Relaxed crystal structures

CaTc2O8 (P-3m1), relaxed in r2SCAN:
{"group": "P-3m1", "cell": {"a": 6.172, "c": 6.078}, "sites": [["Ca", "1a", 0, 0, 0], ["Tc", "2d", "1/3", "2/3", 0.3032], ["O", "2d", "1/3", "2/3", 0.5811], ["O", "6i", 0.1816, 0.8184, 0.2103]]}

Ca10O(AsO4)6 (P-6), relaxed in r2SCAN:
{"group": "P-6", "cell": {"a": 9.883, "c": 6.88}, "sites": [["Ca", "2h", "1/3", "2/3", 0.2441], ["Ca", "2i", "2/3", "1/3", 0.2501], ["Ca", "3j", 0.2313, 1.0208, 0], ["Ca", "3k", 0.7193, -0.005, 0.5], ["As", "3j", 0.4184, 0.3875, 0], ["As", "3k", 0.6138, 0.6416, 0.5], ["O", "3j", 0.3533, 0.5142, 0], ["O", "3k", 0.6724, 0.5086, 0.5], ["O", "3j", 0.6157, 0.4777, 0], ["O", "3k", 0.4141, 0.5486, 0.5], ["O", "6l", 0.3578, 0.2689, 0.1962], ["O", "6l", 0.6771, 0.765, 0.3086], ["O", "1a", 0, 0, 0]]}

Ca2TeO5 (Pnma), relaxed in r2SCAN:
{"group": "Pnma", "cell": {"a": 7.191, "b": 5.408, "c": 10.6}, "sites": [["Ca", "4c", 0.1461, 0.25, 0.4204], ["Ca", "4c", 0.5104, 0.25, 0.7411], ["Te", "4c", 0.1824, 0.25, 0.0589], ["O", "4a", 0, 0, 0], ["O", "8d", 0.3516, 0.998, 0.1002], ["O", "4c", 0.2702, 0.25, 0.886], ["O", "4c", 0.0567, 0.25, 0.2126]]}

Ca2As2O7 (Pnma), relaxed in r2SCAN:
{"group": "Pnma", "cell": {"a": 14.22, "b": 8.411, "c": 5.253}, "sites": [["Ca", "8d", 0.1254, 0.9913, 0.3454], ["As", "4c", 0.3179, 0.25, 0.3766], ["As", "4c", 0.5426, 0.25, 0.6246], ["O", "8d", 0.2683, 0.0844, 0.4864], ["O", "4c", 0.3492, 0.25, 0.0717], ["O", "4c", 0.4186, 0.25, 0.5765], ["O", "8d", 0.5487, 0.0798, 0.7864], ["O", "4c", 0.5982, 0.25, 0.3449]]}

Ca2As2O7 (P21/m), relaxed in r2SCAN:
{"group": "P2_1/m", "cell": {"a": 7.906, "b": 8.259, "c": 5.304, "beta": 112.46}, "sites": [["Ca", "2a", 0, 0, 0], ["Ca", "2b", 0.5, 0, 0], ["As", "2e", 0.1087, 0.25, 0.5787], ["As", "2e", 0.6775, 0.25, 0.5829], ["O", "2e", 0.047, 0.25, 0.2413], ["O", "2e", 0.9191, 0.25, 0.6759], ["O", "2e", 0.5675, 0.25, 0.2458], ["O", "4f", 0.2037, 0.0781, 0.7318], ["O", "4f", 0.6665, 0.0801, 0.7449]]}
